Relaxed structures from a DFT study of self-trapped holes (a peroxide at charge +2) in amorphous In2O3

They can include metastable forms and reference structures, such as a clean host or a free molecule. Learned potentials proposed many of the starting structures, and made any amorphous part.

A periodic cell (72 In and 108 O atoms, charge +2), relaxed in r2SCAN:
180
Lattice="13.4625 0 0 0 13.4625 0 0 0 13.4625" pbc="T T T"
In 9.382 2.798 0.061
O 6.779 3.699 0.143
In 0.672 2.862 0.162
O 11.626 6.866 0.228
In 4.733 3.11 0.305
O 7.26 7.114 0.318
O 12.342 9.533 0.275
In 7.292 0.341 0.44
O 2.987 11.249 0.42
In 4.824 10.296 0.536
O 9.572 4.769 0.644
O 5.393 1.053 0.745
O 1.015 7.159 0.665
In 12.406 0.063 0.824
In 5.263 6.87 0.785
In 8.104 10.734 0.755
O 12.634 4.16 0.858
O 10.954 1.659 1.026
O 0.232 11.883 1.102
In 10.698 8.425 1.236
O 3.004 0.254 1.574
O 3.083 3.283 1.643
O 3.416 6.292 1.637
O 5.946 11.753 1.622
O 8.29 1.802 1.688
In 8.188 5.832 1.719
In 12.893 6.037 1.782
O 8.451 12.493 1.779
O 0.337 1.831 1.948
In 2.57 8.224 1.855
In 2.055 11.855 2.236
O 4.707 8.969 2.331
In 12.885 10.118 2.342
In 9.817 0.389 2.476
In 11.963 2.895 2.506
O 1.485 9.838 2.518
O 9.643 7.144 2.6
In 4.859 13.345 2.571
O 6.296 6.258 2.716
O 7.85 9.75 2.742
O 12.689 7.935 2.849
O 10.748 10.003 2.75
In 2.218 1.713 2.95
O 11.687 13.044 2.891
In 2.936 4.844 3.043
O 0.988 5.598 3.196
In 6.424 8.283 3.423
O 11.924 4.82 3.502
O 3.704 11.626 3.594
In 7.237 11.63 3.611
O 10.235 2.149 3.665
In 8.216 2.59 3.716
O 8.391 4.737 3.652
O 1.469 13.316 3.68
O 6.543 0.148 3.769
O 6.264 2.964 4.118
O 2.619 7.969 4.101
In 9.588 8.688 4.126
O 3.87 0.989 4.306
O 2.068 3.318 4.412
In 10.185 5.575 4.356
In 0.556 7.598 4.388
O 12.984 11.172 4.354
In 10.884 11.547 4.43
In 13.113 0.08 4.545
O 12.785 2.227 4.515
In 3.939 9.705 4.495
O 9.009 12.526 4.482
In 6.369 5.015 4.594
O 4.253 5.068 4.619
In 0.205 4.341 4.816
O 7.831 7.854 4.918
O 5.954 10.62 5.063
O 5.127 8.002 5.198
In 2.9 12.693 5.229
In 5.743 1.309 5.303
O 10.737 7.25 5.342
O 10.244 10.005 5.642
In 11.011 2.152 5.722
In 3.484 6.695 5.713
O 1.206 6.155 5.806
O 11.412 13.315 5.814
O 8.755 1.892 5.932
O 10.306 4.2 6.026
O 2.557 10.432 6.02
O 13.337 8.687 6.133
In 3.138 3.238 6.199
In 0.411 10.744 6.239
O 1.003 12.82 6.254
In 8.733 13.273 6.448
In 6.788 8.779 6.481
O 6.892 4.548 6.612
O 13.002 4.03 6.714
O 6.662 0.03 6.814
In 11.251 8.637 6.833
O 4.864 2.288 6.941
O 4.009 12.858 7.016
O 3.881 4.931 7.238
In 5.811 11.526 7.15
O 1.88 2.052 7.32
In 8.644 3.669 7.278
O 7.69 10.572 7.295
O 2.954 7.562 7.518
In 11.49 5.097 7.642
In 0.733 7.238 7.625
O 5.053 9.633 7.697
O 11.503 1.807 7.781
O 12.59 11.038 7.942
In 2.013 0 8.024
In 11.726 13.066 7.991
O 12.115 7.041 8.103
O 6.905 7.534 8.136
In 2.983 9.683 8.05
O 9.706 12.518 8.081
In 0.068 2.613 8.206
In 5.558 3.931 8.197
In 5.28 0.672 8.444
O 9.572 5.283 8.439
O 10.059 8.791 8.567
O 1.14 5.509 8.827
O 0.09 0.355 8.857
In 3.121 5.922 8.95
O 1.188 8.875 8.883
In 9.055 10.606 8.896
O 8.848 2.479 9.011
O 2.093 11.487 8.96
O 12.208 3.994 9.373
In 8.159 6.449 9.37
O 5.658 12.216 9.359
O 3.419 0.664 9.517
O 5.96 2.235 9.544
In 5.753 8.626 9.526
O 6.904 4.747 9.644
In 10.741 2.602 9.842
In 0.147 10.408 9.762
In 11.16 7.615 9.937
O 4.058 4.267 9.951
O 0.962 2.668 10.191
O 4.264 7.093 10.212
O 4.061 9.839 10.245
O 7.471 9.782 10.273
In 3.635 12.004 10.334
In 3.016 2.517 10.469
O 11.267 0.734 10.558
In 7.625 2.84 10.649
In 0.344 4.861 10.623
O 9.935 11.338 10.688
In 13.441 0.405 10.916
O 6.753 7.202 10.899
O 12.171 9.109 10.93
In 5.508 5.494 11.125
O 9.495 6.976 11.114
O 12.298 6.236 11.205
In 6.594 11.398 11.224
In 2.974 8.43 11.344
O 13.042 11.76 11.295
O 1.637 6.787 11.452
O 10.049 3.629 11.617
In 9.744 13.209 11.643
O 2.117 12.892 11.669
O 1.263 9.531 11.777
In 7.964 8.321 12.132
O 4.86 12.124 12.092
O 8.391 1.428 12.186
O 6.876 4.114 12.192
In 11.259 10.62 12.194
O 1.468 4.212 12.345
O 3.598 2.069 12.375
In 10.624 5.513 12.385
In 13.317 7.922 12.437
O 7.927 12.3 12.544
In 1.159 11.328 12.744
O 0.005 1.105 12.802
O 4.475 5.251 12.946
O 6.606 9.863 12.949
In 3.641 0.074 13.055
In 2.419 5.846 13.166
O 9.466 9.411 13.242
O 10.897 12.446 13.235
O 3.872 8.329 13.323

A periodic cell (72 In and 108 O atoms, charge +2), relaxed in HSE06:
180
Lattice="13.4625 0 0 0 13.4625 0 0 0 13.4625" pbc="T T T"
In 9.488 2.815 0.062
In 0.431 2.884 0.106
O 6.739 3.629 0.055
In 4.732 3.075 0.305
O 11.627 6.891 0.256
O 7.225 7.139 0.329
O 12.317 9.536 0.269
In 7.344 0.435 0.392
O 3.018 11.268 0.406
O 9.476 4.81 0.58
In 4.809 10.25 0.59
O 5.419 1.01 0.727
O 1.006 7.139 0.677
In 12.354 -0.001 0.812
In 5.247 6.841 0.794
In 8.042 10.776 0.752
O 12.476 4.183 0.896
O 10.988 1.64 1.072
O 0.237 11.881 1.078
In 10.664 8.461 1.209
O 3.025 0.248 1.558
O 3.407 6.278 1.644
O 8.341 1.849 1.67
In 8.202 5.895 1.732
O 5.935 11.677 1.676
O 8.431 12.545 1.731
O 3.259 3.267 1.758
In 12.888 6.041 1.807
O 0.383 1.949 1.947
In 2.555 8.195 1.876
In 2.054 11.868 2.217
In 12.896 10.084 2.341
O 4.689 8.947 2.362
O 1.491 9.847 2.44
In 9.802 0.384 2.507
In 4.876 13.319 2.536
In 11.975 2.877 2.568
O 9.648 7.185 2.582
O 6.319 6.274 2.729
O 7.844 9.768 2.744
O 10.775 9.989 2.755
In 2.252 1.728 2.917
O 12.733 7.923 2.876
O 11.675 13.037 2.888
In 2.955 4.84 3.071
O 0.994 5.554 3.197
In 6.412 8.299 3.434
O 11.934 4.81 3.551
O 3.665 11.614 3.597
In 7.225 11.625 3.625
O 1.463 13.344 3.646
O 6.538 0.135 3.748
O 10.227 2.134 3.69
In 8.242 2.635 3.684
O 8.415 4.767 3.661
O 6.312 2.963 4.13
O 2.597 7.987 4.107
In 9.578 8.692 4.118
O 3.885 0.963 4.269
O 12.996 11.167 4.348
O 2.092 3.315 4.443
In 10.204 5.552 4.397
In 0.557 7.589 4.419
In 10.899 11.537 4.432
In 13.124 0.071 4.539
O 12.776 2.212 4.537
In 3.927 9.718 4.51
O 9.018 12.514 4.473
In 6.377 5.007 4.595
O 4.285 5.139 4.61
In 0.225 4.33 4.837
O 7.814 7.904 4.92
O 5.938 10.643 5.072
O 5.112 8.037 5.21
In 2.898 12.717 5.203
In 5.74 1.301 5.265
O 10.695 7.252 5.332
O 10.266 9.991 5.621
In 11.013 2.129 5.748
In 3.482 6.718 5.71
O 1.208 6.165 5.813
O 11.439 13.303 5.806
O 8.797 1.883 5.983
O 2.542 10.406 6.035
O 10.329 4.183 6.055
O 13.318 8.688 6.143
In 3.11 3.212 6.238
In 0.413 10.742 6.233
O 1.024 12.814 6.229
In 8.722 13.27 6.439
In 6.775 8.779 6.497
O 6.913 4.526 6.605
O 13.032 4.043 6.737
O 6.653 0.018 6.776
In 11.236 8.607 6.817
O 4.858 2.278 6.899
O 3.992 12.851 6.993
In 5.805 11.518 7.146
O 3.874 4.905 7.233
O 1.859 2.025 7.327
In 8.663 3.671 7.299
O 7.675 10.56 7.307
O 2.955 7.55 7.519
In 0.729 7.244 7.632
In 11.5 5.077 7.67
O 5.048 9.633 7.713
O 11.533 1.796 7.79
O 12.638 11.091 7.947
In 2.985 9.674 8.049
O 9.715 12.503 8.045
In 11.73 13.075 7.983
In 1.995 13.442 8.018
O 12.107 7.027 8.101
In 0.074 2.615 8.227
In 5.561 3.921 8.164
O 6.926 7.555 8.157
In 5.247 0.654 8.394
O 9.566 5.316 8.416
O 10.109 8.832 8.566
O 0.101 0.366 8.891
O 1.153 5.564 8.852
In 3.138 5.912 8.937
O 1.184 8.89 8.856
In 9.048 10.603 8.887
O 2.105 11.482 8.959
O 8.895 2.545 9.071
O 5.642 12.218 9.323
O 12.211 3.992 9.381
In 8.145 6.43 9.384
O 3.408 0.665 9.495
O 5.979 2.21 9.456
In 5.751 8.623 9.534
O 6.881 4.74 9.623
In 0.143 10.395 9.749
In 10.777 2.597 9.902
O 4.065 4.252 9.936
In 11.161 7.62 9.935
O 1.005 2.765 10.174
O 4.268 7.082 10.204
O 4.057 9.824 10.259
O 7.446 9.795 10.285
In 3.628 12.007 10.314
O 11.256 0.698 10.541
In 3.027 2.505 10.456
In 7.569 2.799 10.62
In 0.354 4.889 10.623
O 9.922 11.325 10.676
In 13.413 0.32 10.933
O 6.754 7.189 10.907
O 12.178 9.104 10.927
In 5.497 5.482 11.115
O 9.501 6.98 11.107
O 12.317 6.267 11.215
In 6.562 11.407 11.219
O 13.051 11.71 11.299
In 2.996 8.414 11.369
O 1.665 6.781 11.481
In 9.729 13.189 11.618
O 10.29 3.613 11.713
O 2.089 12.885 11.672
O 1.277 9.503 11.802
O 4.845 12.19 12.021
O 6.836 4.057 12.145
In 7.928 8.333 12.142
O 8.455 1.472 12.166
In 11.25 10.603 12.171
O 3.627 2.059 12.35
O 1.358 4.24 12.424
In 10.652 5.546 12.411
In 13.325 7.921 12.449
O 7.89 12.35 12.507
In 1.185 11.299 12.745
O 13.374 1.083 12.79
O 4.464 5.257 12.938
O 6.572 9.895 12.946
In 3.632 0.071 13.037
In 2.41 5.828 13.184
O 9.412 9.435 13.249
O 10.879 12.421 13.194
O 3.875 8.32 13.348

A periodic cell (72 In and 108 O atoms, charge +1, net moment 1 μB), relaxed in r2SCAN:
180
Lattice="13.4625 0 0 0 13.4625 0 0 0 13.4625" pbc="T T T"
In 4.854 3.218 0.138
In 0.904 2.847 0.215
O 11.658 6.838 0.206
O 12.371 9.53 0.268
In 7.284 0.329 0.438
O 7.287 7.166 0.393
In 4.879 10.294 0.529
O 9.538 4.761 0.579
O 2.818 10.635 0.637
O 5.4 1.143 0.69
O 1.038 7.269 0.661
In 12.516 0.088 0.828
In 5.318 6.612 0.778
In 8.181 10.732 0.767
O 12.815 4.123 0.928
O 11.021 1.676 0.99
O 6.294 4.483 1.148
O 0.265 11.84 1.138
In 10.73 8.379 1.246
O 3.017 0.083 1.514
O 2.937 3.235 1.532
O 8.31 1.832 1.59
O 3.41 6.314 1.628
O 5.961 11.823 1.582
In 8.146 5.773 1.733
In 12.926 6.043 1.767
In 2.67 8.375 1.754
O 8.474 12.511 1.781
O 0.339 1.709 1.935
In 2.06 11.725 2.309
In 9.867 0.413 2.383
O 4.708 9.096 2.406
In 12.847 10.122 2.359
In 12.027 2.882 2.501
O 9.638 7.117 2.599
In 4.856 13.346 2.562
O 7.85 9.796 2.731
O 10.723 10.017 2.728
O 12.606 7.911 2.837
O 1.383 9.729 2.803
In 2.228 1.651 2.917
O 6.301 6.337 2.852
O 11.696 13.039 2.871
In 2.918 4.814 2.97
O 1.005 5.642 3.176
In 6.426 8.337 3.426
O 11.931 4.81 3.492
O 10.22 2.138 3.619
In 8.199 2.586 3.627
O 3.732 11.631 3.628
In 7.241 11.65 3.62
O 6.552 0.176 3.738
O 8.4 4.718 3.65
O 1.486 13.271 3.683
O 6.274 2.953 4.119
O 2.724 7.932 4.09
In 9.611 8.678 4.115
O 3.873 0.983 4.275
In 10.19 5.567 4.33
In 0.65 7.698 4.277
O 2.028 3.292 4.356
O 12.948 11.213 4.384
In 10.855 11.571 4.429
In 13.116 0.072 4.533
O 12.772 2.213 4.506
In 3.958 9.692 4.517
O 8.981 12.514 4.524
O 4.213 4.997 4.586
In 6.348 5.006 4.574
In 0.212 4.403 4.795
O 7.848 7.936 4.92
O 5.966 10.647 5.089
In 2.901 12.687 5.25
In 5.757 1.313 5.294
O 5.16 8.007 5.251
O 10.692 7.224 5.37
O 10.255 10.005 5.627
In 10.984 2.143 5.69
O 1.205 6.192 5.747
In 3.506 6.674 5.684
O 11.398 13.331 5.801
O 8.751 1.881 5.936
O 10.295 4.188 6.013
O 13.328 8.694 6.049
O 2.562 10.447 6.022
In 3.115 3.247 6.14
In 0.406 10.736 6.247
O 1.003 12.825 6.269
In 6.808 8.792 6.5
In 8.719 13.275 6.476
O 6.878 4.544 6.587
O 13.01 4.055 6.687
O 6.641 0.025 6.822
In 11.262 8.638 6.806
O 4.822 2.277 6.899
O 3.997 12.847 7.046
O 3.857 4.94 7.195
In 5.811 11.522 7.166
O 1.884 2.054 7.317
In 8.624 3.66 7.272
O 7.693 10.594 7.333
O 2.956 7.565 7.492
In 11.476 5.114 7.599
In 0.728 7.241 7.552
O 5.058 9.643 7.733
O 11.495 1.81 7.765
O 12.594 11.065 7.947
In 2.984 9.675 8.04
In 11.731 13.067 7.958
In 5.529 3.923 8.148
O 12.114 7.052 8.073
O 9.71 12.532 8.105
In 1.993 13.459 8.052
In 0.055 2.626 8.172
O 6.938 7.549 8.153
In 5.219 0.657 8.433
O 9.568 5.27 8.425
O 10.083 8.823 8.552
O 1.121 8.937 8.732
O 1.127 5.54 8.808
O 0.073 0.352 8.876
In 3.111 5.94 8.924
In 9.064 10.615 8.925
O 8.797 2.479 9.029
O 2.113 11.483 8.987
O 12.187 4.008 9.33
In 8.162 6.428 9.378
O 5.636 12.234 9.441
O 5.921 2.226 9.472
In 5.767 8.594 9.55
O 3.383 0.649 9.566
O 6.906 4.729 9.584
In 10.704 2.63 9.803
In 0.176 10.433 9.772
O 4.034 4.253 9.869
In 11.174 7.648 9.911
O 0.93 2.683 10.156
O 4.285 7.072 10.187
O 4.105 9.823 10.291
O 7.477 9.767 10.296
In 2.979 2.545 10.434
In 3.638 11.956 10.389
O 11.255 0.795 10.597
In 0.311 4.866 10.589
In 7.528 2.82 10.661
O 9.96 11.349 10.708
In 13.373 0.441 10.929
O 6.764 7.138 10.935
O 12.182 9.137 10.923
In 5.517 5.394 11.096
O 9.501 7.003 11.093
O 12.287 6.265 11.166
In 6.583 11.371 11.266
O 13.08 11.784 11.329
O 1.62 6.842 11.432
In 3.054 8.404 11.409
O 10.074 3.668 11.579
O 1.306 9.551 11.667
In 9.756 13.216 11.655
O 2.216 12.791 11.784
O 8.427 1.425 12.167
O 6.42 3.71 12.187
In 7.958 8.297 12.166
In 11.286 10.636 12.216
O 4.827 12.014 12.245
O 1.409 4.269 12.307
In 10.606 5.554 12.348
O 3.461 2.156 12.392
In 13.343 7.944 12.393
O 7.938 12.305 12.544
O 0.142 1.114 12.804
O 4.334 5.28 12.819
In 1.193 11.261 12.788
In 3.711 0.199 13.013
O 6.673 9.879 12.97
In 2.359 5.887 13.164
O 9.512 9.395 13.246
O 10.946 12.483 13.25
O 4.028 8.251 13.318
In 9.49 2.781 13.452

A periodic cell (72 In and 108 O atoms, charge +1, net moment 1 μB), relaxed in HSE06:
180
Lattice="13.4625 0 0 0 13.4625 0 0 0 13.4625" pbc="T T T"
O 3.924 8.31 0.028
In 0.358 2.891 0.091
In 7.334 0.387 0.234
In 4.875 3.175 0.188
O 11.654 6.881 0.252
O 12.365 9.52 0.255
O 9.376 4.775 0.445
O 7.219 7.213 0.398
O 3.091 11.298 0.359
O 5.477 1.114 0.685
O 1.013 7.14 0.697
In 4.835 10.216 0.699
In 8.105 10.779 0.74
In 12.333 13.425 0.81
O 12.392 4.175 0.909
In 5.303 6.611 0.851
O 10.996 1.604 1.108
O 0.267 11.888 1.067
O 6.374 4.431 1.242
In 10.694 8.448 1.199
O 8.328 1.869 1.425
O 3.048 0.259 1.53
O 3.291 3.264 1.702
In 8.18 5.887 1.71
O 3.416 6.249 1.673
O 5.928 11.735 1.691
O 8.428 12.581 1.669
In 12.891 6.028 1.802
O 0.364 1.991 1.946
In 2.599 8.175 1.891
In 2.098 11.88 2.188
In 12.932 10.071 2.327
O 1.531 9.854 2.404
In 9.751 0.384 2.542
O 4.654 9.057 2.51
In 4.915 13.421 2.486
In 11.926 2.861 2.588
O 9.649 7.189 2.553
O 7.851 9.818 2.745
O 10.795 9.988 2.731
In 2.261 1.756 2.843
O 6.314 6.391 2.871
O 12.734 7.92 2.869
O 11.642 13.039 2.891
In 2.956 4.786 3.053
In 8.076 2.77 3.244
O 0.985 5.529 3.186
In 6.416 8.38 3.481
O 8.412 4.814 3.611
O 11.917 4.795 3.558
O 3.668 11.662 3.596
In 7.19 11.664 3.611
O 1.453 13.386 3.606
O 6.611 0.229 3.671
O 10.028 2.162 3.662
O 6.311 3.025 4.128
O 2.584 7.972 4.113
In 9.591 8.681 4.097
O 3.93 1.001 4.215
O 13.002 11.165 4.312
O 2.052 3.285 4.426
In 10.186 5.511 4.42
In 0.55 7.569 4.411
In 10.898 11.527 4.414
In 13.116 0.068 4.53
O 12.662 2.184 4.529
In 3.907 9.745 4.494
O 9.003 12.492 4.47
O 4.251 5.096 4.63
In 6.371 5.06 4.614
In 0.204 4.314 4.824
O 7.828 7.961 4.954
O 5.922 10.667 5.079
In 5.8 1.338 5.227
In 2.897 12.799 5.152
O 10.69 7.228 5.316
O 5.098 8.063 5.279
O 10.288 9.973 5.605
In 10.909 2.072 5.743
In 3.473 6.706 5.695
O 1.185 6.146 5.803
O 11.438 13.255 5.807
O 2.501 10.384 5.99
O 10.304 4.154 6.066
O 13.3 8.677 6.124
O 8.849 1.798 6.225
In 3.104 3.231 6.208
In 0.38 10.74 6.205
O 1.029 12.805 6.197
In 6.763 8.751 6.545
In 8.702 13.199 6.47
O 6.925 4.545 6.6
O 13.049 4.037 6.732
O 6.621 13.44 6.71
O 4.853 2.288 6.831
In 11.227 8.575 6.806
O 3.95 12.84 6.963
O 3.845 4.918 7.242
In 5.775 11.491 7.155
O 1.863 2.005 7.284
O 7.646 10.525 7.345
In 8.642 3.63 7.353
O 2.931 7.531 7.498
In 0.711 7.212 7.618
In 11.488 5.044 7.652
O 11.545 1.764 7.787
O 4.995 9.627 7.826
In 2.93 9.65 7.931
O 12.672 11.099 7.956
In 11.717 13.056 8.018
In 2.006 13.408 7.995
In 5.54 3.936 8.123
O 12.1 6.997 8.086
O 9.711 12.435 8.066
In 0.076 2.572 8.191
O 6.93 7.547 8.204
In 5.22 0.642 8.324
O 9.565 5.304 8.413
O 10.114 8.797 8.56
O 1.167 8.893 8.791
O 0.133 0.328 8.876
O 1.158 5.576 8.884
In 9.04 10.552 8.915
In 3.138 5.952 8.972
O 2.19 11.426 8.985
O 8.864 2.581 9.185
O 5.95 2.208 9.34
O 12.205 3.955 9.342
O 5.636 12.21 9.252
In 8.155 6.401 9.411
O 3.399 0.674 9.46
O 6.885 4.72 9.588
In 5.769 8.598 9.6
In 0.192 10.392 9.755
In 10.779 2.545 9.89
O 4.046 4.263 9.91
In 11.18 7.609 9.934
O 0.995 2.722 10.161
O 4.275 7.139 10.211
O 7.493 9.738 10.343
In 3.68 12.049 10.325
In 3.036 2.506 10.438
O 11.283 0.622 10.462
In 0.299 4.828 10.588
O 10.003 11.26 10.649
In 7.428 2.752 10.654
O 4.406 9.949 10.684
In 13.46 0.326 10.922
O 12.236 9.083 10.915
O 6.77 7.102 10.965
In 5.53 5.36 11.129
O 9.526 6.956 11.11
O 12.343 6.272 11.198
In 6.447 11.293 11.249
O 13.088 11.709 11.301
O 1.723 6.871 11.511
In 3.134 8.463 11.498
In 9.743 13.123 11.549
O 10.584 3.562 11.745
O 1.363 9.548 11.749
O 2.099 12.923 11.657
O 4.965 12.546 11.917
O 8.534 1.434 12.083
O 6.378 3.647 12.173
In 7.923 8.314 12.169
In 11.304 10.579 12.162
O 3.518 2.157 12.381
O 1.23 4.297 12.424
In 10.699 5.539 12.418
In 13.402 7.921 12.415
O 7.906 12.281 12.427
In 1.237 11.321 12.733
O 13.326 1.078 12.785
O 4.377 5.314 12.87
In 3.634 0.181 13.011
O 6.576 9.912 13.008
In 2.375 5.822 13.186
O 9.44 9.417 13.241
O 10.879 12.393 13.168
In 9.63 2.764 13.419

A periodic cell (72 In and 108 O atoms, charge +1, net moment 1 μB), relaxed in r2SCAN:
180
Lattice="13.4625 0 0 0 13.4625 0 0 0 13.4625" pbc="T T T"
O 3.945 8.304 0.024
In 4.845 3.194 0.149
In 0.944 2.838 0.223
O 11.653 6.825 0.226
In 7.238 0.294 0.32
O 12.387 9.504 0.262
O 3.123 11.308 0.347
O 7.277 7.163 0.409
O 9.531 4.741 0.576
O 5.413 1.169 0.733
O 1.034 7.17 0.68
In 4.875 10.223 0.697
In 12.51 0.097 0.803
In 5.329 6.577 0.83
In 8.198 10.731 0.757
O 12.82 4.108 0.912
O 11.001 1.669 0.96
O 0.294 11.874 1.072
O 6.289 4.465 1.169
In 10.737 8.379 1.242
O 8.28 1.804 1.515
O 2.885 3.262 1.534
O 3.014 0.268 1.572
O 5.936 11.829 1.625
In 8.159 5.77 1.737
O 3.431 6.223 1.661
In 12.924 6.016 1.765
O 8.437 12.511 1.761
O 0.304 1.71 1.946
In 2.63 8.167 1.895
In 2.13 11.837 2.194
In 9.848 0.395 2.324
In 12.925 10.109 2.315
In 11.99 2.876 2.47
O 4.681 9.056 2.505
O 1.538 9.83 2.453
O 9.643 7.113 2.607
In 4.882 13.437 2.551
O 7.843 9.788 2.744
O 10.753 9.99 2.711
O 12.688 7.934 2.828
O 6.305 6.344 2.877
O 11.68 13.03 2.852
In 2.186 1.681 2.955
In 2.89 4.771 3.017
O 0.978 5.614 3.221
In 8.14 2.553 3.532
O 11.907 4.797 3.481
In 6.44 8.335 3.478
O 10.168 2.111 3.587
O 8.388 4.693 3.637
O 3.736 11.661 3.59
In 7.21 11.662 3.602
O 6.587 0.221 3.737
O 1.463 13.271 3.664
O 6.245 2.963 4.101
O 2.604 7.958 4.123
In 9.609 8.672 4.115
O 3.87 1.007 4.281
In 10.167 5.541 4.34
O 12.969 11.157 4.308
O 2.008 3.284 4.397
In 0.542 7.571 4.381
In 10.858 11.543 4.374
In 13.097 0.066 4.507
O 12.727 2.21 4.501
In 3.937 9.72 4.496
O 8.97 12.456 4.519
O 4.196 5.001 4.622
In 6.342 4.998 4.583
In 0.162 4.332 4.81
O 7.853 7.923 4.965
O 5.941 10.637 5.101
In 2.884 12.704 5.205
In 5.746 1.326 5.296
O 10.734 7.208 5.342
O 5.113 8.016 5.276
O 10.284 9.99 5.617
In 10.928 2.097 5.668
In 3.472 6.669 5.705
O 1.18 6.132 5.81
O 11.401 13.282 5.779
O 8.739 1.852 5.948
O 10.285 4.162 6.01
O 2.515 10.439 5.96
O 13.31 8.672 6.104
In 3.1 3.266 6.185
In 0.355 10.734 6.202
O 0.98 12.798 6.241
In 6.773 8.77 6.532
In 8.701 13.238 6.456
O 6.867 4.549 6.592
O 13.002 4.038 6.719
O 6.629 0.018 6.782
In 11.234 8.608 6.824
O 4.827 2.307 6.901
O 3.97 12.855 6.992
In 5.787 11.512 7.179
O 1.841 2.023 7.253
In 8.605 3.632 7.265
O 3.827 4.96 7.252
O 7.66 10.543 7.362
O 2.916 7.558 7.496
In 11.454 5.076 7.615
In 0.7 7.211 7.61
O 11.466 1.771 7.747
O 4.988 9.643 7.832
In 2.915 9.672 7.923
O 12.602 11.047 7.942
In 11.716 13.038 7.959
In 2.004 13.438 8.01
O 12.089 7.016 8.094
O 9.693 12.499 8.088
In 0.031 2.563 8.157
In 5.512 3.956 8.163
O 6.913 7.546 8.19
In 5.246 0.672 8.399
O 9.542 5.25 8.412
O 10.071 8.793 8.573
O 0.081 0.319 8.84
O 1.131 8.92 8.771
O 1.127 5.539 8.868
In 9.055 10.595 8.942
O 8.769 2.459 9.028
In 3.099 5.993 9.002
O 2.193 11.443 8.992
O 12.166 3.951 9.333
O 5.662 12.218 9.283
In 8.169 6.427 9.39
O 3.389 0.697 9.476
O 5.868 2.255 9.477
O 6.904 4.731 9.597
In 5.787 8.632 9.602
In 10.677 2.576 9.807
In 0.194 10.442 9.766
O 4.023 4.3 9.927
In 11.189 7.64 9.941
O 0.944 2.63 10.138
O 4.275 7.183 10.212
In 3.715 12.07 10.348
O 7.533 9.75 10.354
In 3.009 2.535 10.46
O 11.282 0.759 10.583
In 0.266 4.782 10.584
In 7.493 2.792 10.654
O 4.463 9.999 10.742
O 10.042 11.321 10.674
In 13.452 0.465 10.905
O 12.238 9.117 10.927
O 6.772 7.128 10.961
In 5.538 5.398 11.118
O 9.514 6.985 11.105
O 12.316 6.246 11.185
In 6.489 11.298 11.289
O 13.084 11.794 11.298
O 1.705 6.931 11.46
In 3.142 8.514 11.499
O 10.083 3.656 11.574
O 2.175 12.919 11.642
In 9.767 13.172 11.629
O 1.365 9.602 11.712
O 5.061 12.629 11.942
O 8.422 1.389 12.115
O 6.415 3.693 12.201
In 7.957 8.302 12.183
In 11.33 10.629 12.211
O 1.399 4.264 12.278
O 3.401 2.163 12.443
In 10.623 5.535 12.362
In 13.402 7.943 12.397
O 7.968 12.231 12.514
In 1.239 11.372 12.712
O 0.132 1.136 12.797
O 4.357 5.308 12.833
O 6.623 9.881 13.036
In 3.65 0.156 13.055
In 2.371 5.862 13.132
O 9.512 9.38 13.245
O 10.944 12.462 13.252
In 9.461 2.764 13.418
